Relaxed structures: Aea2 Si2CN4(100) on R-3m LiCoO2(0001)

2 cells of Si2CN4(100) on 10 of LiCoO2(0001), with [01-1] along [5-1-40]; the film is strained by +0.6% and +0.4% in the plane and −0.3% along its normal. The learned potential PET-MAD placed the film on the substrate, for up to three pairs of terminations. DFT then relaxed up to 6 Å on each side of the interface, with the rest of the substrate held and the rest of the film rigid, and the same atoms of each slab alone.

The interface (14 C, 40 Co, 40 Li, 56 N, 80 O and 28 Si atoms), relaxed in r2SCAN+rVV10:
258
Lattice="-1.4015 -7.2826 0 8.4092 -4.855 0 0 0 50.4" pbc="T T F"
Li 6.964 -8.926 6.618
Li -0.043 -6.499 6.618
Li 5.563 -6.499 6.618
Li 4.161 -4.071 6.618
Li 2.76 -1.644 6.618
O 1.384 -7.295 7.5
O 6.99 -7.295 7.5
O -0.018 -4.867 7.5
O 5.588 -4.867 7.5
O 4.187 -2.44 7.5
O 5.618 -9.704 7.561
O -1.389 -7.276 7.561
O 4.217 -7.276 7.561
O 2.815 -4.849 7.561
O 1.414 -2.421 7.561
Co 4.213 -10.516 8.516
Co 2.812 -8.088 8.516
Co 1.41 -5.661 8.516
Co 7.016 -5.661 8.516
Co 0.009 -3.233 8.516
Co 7 -10.525 8.565
Co 5.598 -8.097 8.565
Co 4.197 -5.669 8.565
Co 2.795 -3.242 8.565
Co 1.394 -0.814 8.565
O 4.189 -8.91 9.549
O 2.788 -6.483 9.549
O 1.386 -4.055 9.549
O 6.992 -4.055 9.549
O -0.015 -1.628 9.549
O 1.416 -8.893 9.564
O 7.023 -8.893 9.564
O 0.015 -6.466 9.564
O 5.621 -6.466 9.564
O 4.22 -4.038 9.564
Li 5.61 -9.709 10.862
Li -1.397 -7.281 10.862
Li 1.404 -7.285 10.854
Li 4.209 -7.281 10.862
Li 7.01 -7.285 10.854
Li 0.002 -4.857 10.854
Li 2.807 -4.854 10.862
Li 5.608 -4.857 10.854
Li 1.406 -2.426 10.862
Li 4.207 -2.43 10.854
O 7.008 -10.519 12.166
O 2.803 -8.092 12.166
O 5.606 -8.092 12.166
O 1.402 -5.664 12.166
O 4.205 -5.664 12.166
O 7.008 -5.664 12.166
O 0 -3.237 12.166
O 2.803 -3.237 12.166
O 5.606 -3.237 12.166
O 1.401 -0.809 12.166
Co 4.205 -8.901 13.187
Co 7.008 -8.901 13.187
Co 0 -6.473 13.187
Co 2.803 -6.473 13.187
Co 5.606 -6.473 13.187
Co 1.401 -4.046 13.187
Co 4.205 -4.046 13.187
Co 7.008 -4.046 13.187
Co 0 -1.618 13.187
Co 2.803 -1.618 13.187
O 5.606 -9.71 14.209
O 1.402 -7.283 14.209
O 4.205 -7.283 14.209
O 7.008 -7.283 14.209
O 0 -4.855 14.209
O 2.803 -4.855 14.209
O 5.606 -4.855 14.209
O 1.402 -2.428 14.209
O 4.205 -2.428 14.209
O 0 0 14.209
Li 7.008 -10.519 15.498
Li 2.803 -8.092 15.498
Li 5.606 -8.092 15.498
Li 1.402 -5.664 15.498
Li 4.205 -5.664 15.498
Li 7.008 -5.664 15.498
Li 0 -3.237 15.498
Li 2.803 -3.237 15.498
Li 5.606 -3.237 15.498
Li 1.402 -0.809 15.498
O 4.205 -8.901 16.787
O 7.008 -8.901 16.787
O 0 -6.473 16.787
O 2.803 -6.473 16.787
O 5.606 -6.473 16.787
O 1.401 -4.046 16.787
O 4.205 -4.046 16.787
O 7.008 -4.046 16.787
O 0 -1.618 16.787
O 2.803 -1.618 16.787
Co 5.606 -9.71 17.808
Co 1.402 -7.283 17.808
Co 4.205 -7.283 17.808
Co 7.008 -7.283 17.808
Co 0 -4.855 17.808
Co 2.803 -4.855 17.808
Co 5.606 -4.855 17.808
Co 1.402 -2.428 17.808
Co 4.205 -2.428 17.808
Co 0 0 17.808
O 7.008 -10.519 18.829
O 2.803 -8.092 18.829
O 5.606 -8.092 18.829
O 1.402 -5.664 18.829
O 4.205 -5.664 18.829
O 7.008 -5.664 18.829
O 0 -3.237 18.829
O 2.803 -3.237 18.829
O 5.606 -3.237 18.829
O 1.402 -0.809 18.829
Li 5.626 -11.327 20.107
Li 1.415 -8.905 20.105
Li 4.21 -8.907 20.128
Li 0.004 -6.473 20.129
Li 2.785 -6.471 20.133
Li 5.61 -6.49 20.133
Li 1.391 -4.071 20.14
Li 4.194 -4.068 20.116
Li -0.008 -1.656 20.117
Li 7.003 -8.906 20.153
O 6.987 -12.11 21.351
O 2.784 -9.673 21.375
O 5.632 -9.689 21.439
O 1.439 -7.266 21.396
O 5.558 -4.901 21.389
O 1.354 -2.526 21.384
O 7.016 -7.356 21.465
O 4.236 -7.301 21.483
O 0.022 -4.894 21.5
O 2.806 -4.912 21.462
Co 1.387 -0.838 22.316
Co 2.784 -8.117 22.435
Co 7.03 -5.683 22.407
Co 2.79 -3.268 22.415
Co 5.611 -3.255 22.381
Co 6.997 -10.567 22.48
Co 5.618 -8.118 22.489
Co 1.387 -5.697 22.494
Co 4.227 -5.664 22.469
Co 0.022 -3.255 22.511
O -0.034 -6.578 23.313
O 4.152 -8.953 23.382
O 5.655 -6.428 23.433
O 1.446 -4.054 23.425
O 6.974 -4.082 23.375
O 4.238 -4.036 23.398
O 0.043 -1.591 23.359
O 2.762 -1.634 23.392
O 6.992 -8.999 23.8
O 2.85 -6.58 23.92
Li 4.489 -7.39 24.363
Li 4.144 -2.443 24.406
Li 0.115 -7.882 24.586
Li 5.819 -4.829 24.624
Li 1.091 -4.089 25.199
Si 6.689 -8.838 25.515
Si 2.412 -6.381 25.572
N 0.84 -5.94 25.625
N 5.229 -8.146 25.791
N -0.365 -2.964 25.987
N 3.461 -5.086 26.114
C 4.11 -4.077 26.217
N 4.838 -3.093 26.182
C -0.006 -1.815 26.159
N 0.457 -0.709 26.295
N 6.801 -10.159 26.73
Si 4.034 -8.78 26.714
N 2.655 -7.716 26.72
Si -0.302 -6.412 26.709
Si 5.979 -10.144 28.286
N 4.644 -9.059 28.291
Si 1.783 -7.717 28.27
N 0.457 -6.615 28.251
N 2.625 -2.04 28.498
N 6.825 -4.457 28.573
C 6.176 -5.45 28.811
C 1.977 -3.024 28.778
N 5.572 -6.473 29.03
N 1.378 -4.044 29.024
Si 4.543 -7.774 29.417
Si 0.341 -5.351 29.408
N 7.11 -9.683 29.532
N 2.897 -7.258 29.53
N 5.005 -8.485 30.908
N 0.8 -6.057 30.908
Si 6.641 -8.995 31.064
Si 2.437 -6.567 31.064
N 7.591 -7.633 31.407
N 3.386 -5.206 31.407
C 4.055 -4.232 31.604
C -0.149 -1.804 31.604
N 4.772 -3.282 31.788
N 0.568 -0.855 31.788
Si 3.873 -8.974 32.115
Si -0.332 -6.546 32.115
N 6.814 -10.232 32.263
N 2.61 -7.805 32.263
N 4.714 -9.019 33.631
N 0.51 -6.592 33.631
Si 5.976 -10.189 33.78
Si 1.771 -7.762 33.78
N 6.878 -4.5 34.109
N 2.674 -2.072 34.109
C 6.168 -5.45 34.299
C 1.963 -3.023 34.299
N 5.496 -6.421 34.496
N 1.292 -3.994 34.496
Si 4.54 -7.781 34.829
Si 0.335 -5.353 34.829
N 7.108 -9.695 34.986
N 2.904 -7.268 34.986
N 5.005 -8.485 36.337
N 0.8 -6.057 36.337
Si 6.641 -8.995 36.492
Si 2.437 -6.567 36.492
N 7.591 -7.633 36.836
N 3.386 -5.206 36.836
C 4.055 -4.232 37.033
C -0.149 -1.804 37.033
N 4.772 -3.282 37.218
N 0.568 -0.855 37.218
Si 3.873 -8.974 37.544
Si -0.332 -6.546 37.544
N 6.814 -10.232 37.692
N 2.61 -7.805 37.692
N 4.733 -8.997 39.045
N 0.528 -6.569 39.045
Si 5.982 -10.176 39.208
Si 1.777 -7.749 39.208
N 6.783 -4.451 39.574
N 2.578 -2.024 39.574
C 6.165 -5.457 39.817
C 1.96 -3.029 39.817
N 5.602 -6.491 40.079
N 1.398 -4.063 40.079
Si 4.551 -7.806 40.289
Si 0.346 -5.378 40.289
N 7.118 -9.705 40.416
N 2.913 -7.278 40.416
N 4.919 -8.69 41.76
N 0.714 -6.262 41.76
Si 6.529 -9.276 42.028
Si 2.324 -6.849 42.028
Si 3.5 -9.221 42.541
N 7.463 -7.912 42.53
Si -0.705 -6.793 42.541
N 3.259 -5.485 42.53
C 3.957 -4.524 42.556
N 4.757 -3.594 42.578
C -0.248 -2.097 42.556
N 0.552 -1.167 42.578
N 6.597 -10.594 43.043
N 2.392 -8.167 43.043

The strained slab of Aea2 Si2CN4(100) alone (14 C, 56 N and 28 Si atoms), relaxed in r2SCAN+rVV10:
98
Lattice="-1.4015 -7.2826 0 8.4092 -4.855 0 0 0 30.72" pbc="T T F"
N 5.243 -8.531 6.605
N 1.039 -6.104 6.605
N 3.854 -5.549 7.023
N -0.351 -3.122 7.024
Si 6.718 -8.948 7.093
Si 2.513 -6.52 7.093
C 4.288 -4.406 7.078
N 4.777 -3.32 7.12
C 0.083 -1.979 7.078
N 0.572 -0.893 7.12
Si 4.074 -9.113 7.635
Si -0.13 -6.685 7.635
N 6.97 -10.428 7.907
N 2.766 -8 7.907
N 4.741 -9.41 9.243
N 0.536 -6.983 9.243
Si 6.013 -10.569 9.37
Si 1.808 -8.141 9.37
N 6.821 -4.866 9.57
N 2.617 -2.438 9.57
C 6.184 -5.856 9.85
C 1.98 -3.429 9.849
N 5.592 -6.874 10.114
N 1.387 -4.447 10.113
Si 4.573 -8.203 10.461
Si 0.368 -5.775 10.461
N 7.132 -10.134 10.621
N 2.927 -7.706 10.621
N 5.029 -8.914 11.967
N 0.824 -6.487 11.967
Si 6.665 -9.425 12.123
Si 2.461 -6.997 12.123
N 7.615 -8.063 12.466
N 3.41 -5.636 12.466
C 4.079 -4.662 12.664
C -0.125 -2.234 12.664
N 4.796 -3.712 12.848
N 0.592 -1.285 12.848
Si 3.897 -9.404 13.175
Si -0.308 -6.976 13.175
N 6.838 -10.662 13.322
N 2.634 -8.235 13.322
N 4.738 -9.449 14.69
N 0.534 -7.021 14.69
Si 6 -10.619 14.84
Si 1.795 -8.192 14.84
N 6.902 -4.929 15.168
N 2.698 -2.502 15.168
C 6.192 -5.88 15.358
C 1.987 -3.453 15.358
N 5.52 -6.851 15.556
N 1.315 -4.424 15.556
Si 4.564 -8.211 15.889
Si 0.359 -5.783 15.889
N 7.132 -10.125 16.045
N 2.928 -7.698 16.045
N 5.029 -8.914 17.396
N 0.824 -6.487 17.396
Si 6.665 -9.425 17.552
Si 2.461 -6.997 17.552
N 7.615 -8.063 17.895
N 3.41 -5.636 17.895
C 4.079 -4.662 18.093
C -0.125 -2.234 18.093
N 4.796 -3.712 18.277
N 0.592 -1.285 18.277
Si 3.897 -9.404 18.604
Si -0.308 -6.976 18.604
N 6.838 -10.662 18.751
N 2.634 -8.235 18.751
N 4.757 -9.427 20.104
N 0.552 -6.999 20.104
Si 6.006 -10.606 20.268
Si 1.801 -8.179 20.268
N 6.807 -4.881 20.633
N 2.602 -2.454 20.633
C 6.189 -5.887 20.876
C 1.984 -3.459 20.876
N 5.626 -6.921 21.139
N 1.422 -4.493 21.139
Si 4.575 -8.236 21.349
Si 0.37 -5.808 21.349
N 7.142 -10.135 21.475
N 2.937 -7.708 21.475
N 4.943 -9.12 22.819
N 0.738 -6.692 22.819
Si 6.553 -9.706 23.087
Si 2.348 -7.279 23.087
Si 3.524 -9.65 23.601
N 7.487 -8.342 23.59
Si -0.681 -7.223 23.601
N 3.283 -5.915 23.59
C 3.981 -4.954 23.616
N 4.781 -4.024 23.638
C -0.224 -2.526 23.616
N 0.576 -1.597 23.638
N 6.62 -11.024 24.103
N 2.416 -8.597 24.103
